Relaxed structures: P63/mmc Pr(0001) on P63/mmc Zr(0001)

3 cells of Pr(0001) on 4 of Zr(0001), with [01-10] along [11-20]; the film is strained by +0.3% and +0.3% in the plane and −0.4% along its normal. The learned potential PET-MAD placed the film on the substrate, for up to three pairs of terminations. DFT then relaxed up to 6 Å on each side of the interface, with the rest of the substrate held and the rest of the film rigid, and the same atoms of each slab alone.

The interface (Pr12Zr20), relaxed in r2SCAN+rVV10:
32
Lattice="6.4726 0 0 -3.2363 5.6055 0 0 0 34.56" pbc="T T F"
Zr 1.607 0.934 6.53
Zr 4.843 0.934 6.53
Zr -0.012 3.737 6.53
Zr 3.225 3.737 6.53
Zr 0.001 1.866 8.957
Zr 3.237 1.866 8.957
Zr -1.617 4.669 8.957
Zr 1.619 4.669 8.957
Zr 1.618 0.934 11.565
Zr 4.854 0.934 11.565
Zr 0 3.737 11.565
Zr 3.236 3.737 11.565
Zr 3.252 1.862 14.145
Zr -1.615 4.65 14.148
Zr 0.024 1.865 14.185
Zr 1.583 4.702 14.165
Zr 1.706 0.879 16.617
Zr 3.166 3.767 16.581
Zr 4.875 0.996 16.684
Zr -0.032 3.714 16.683
Pr 4.127 3.28 19.539
Pr 0.906 5.193 19.525
Pr 0.868 1.415 19.599
Pr 2.986 1.349 22.44
Pr 2.999 5.084 22.458
Pr -0.217 3.253 22.556
Pr 0.764 1.292 25.589
Pr 4 3.161 25.589
Pr 0.764 5.029 25.589
Pr 2.917 1.293 28.358
Pr -0.319 3.161 28.358
Pr 2.917 5.03 28.358

The strained slab of P63/mmc Pr(0001) alone (Pr12), relaxed in r2SCAN+rVV10:
12
Lattice="6.4726 0 0 -3.2363 5.6055 0 0 0 21.6" pbc="T T F"
Pr 0.592 1.235 6.241
Pr 3.873 3.1 6.247
Pr 0.614 4.935 6.244
Pr 2.766 1.229 9.085
Pr -0.468 3.083 9.131
Pr 2.782 4.958 9.107
Pr 0.58 1.157 12.306
Pr 3.816 3.025 12.306
Pr 0.579 4.894 12.306
Pr 2.733 1.157 15.075
Pr -0.504 3.026 15.075
Pr 2.733 4.894 15.075
